Relaxed point defects in Sr2Pd6Sb (C2/m)

Each is one defect in a periodic cell, named by the atoms that it adds and removes. Nearby atoms may have rearranged, and its site needn't be the most stable one. Unless it was free, the lattice is the bulk crystal's, which may come from another functional.

One interstitial H atom (HPd6SbSr2), relaxed in r2SCAN with the lattice free:
10
Lattice="0 5.8541 0 5.0859 -2.927 0.0058 -8.5596 0 -6.2482" pbc="T T T"
Sr -5.148 -0.005 -5.24
H -1.784 -0.005 -4.774
Pd -2.579 -1.503 -4.217
Pd -2.579 1.492 -4.217
Pd -5.143 2.922 -4.211
Pd 1.72 -0.005 -1.991
Pd -0.937 1.521 -2.007
Pd -0.937 4.322 -2.007
Sr 1.659 2.922 -1.164
Sb -0.024 -0.005 -0.054
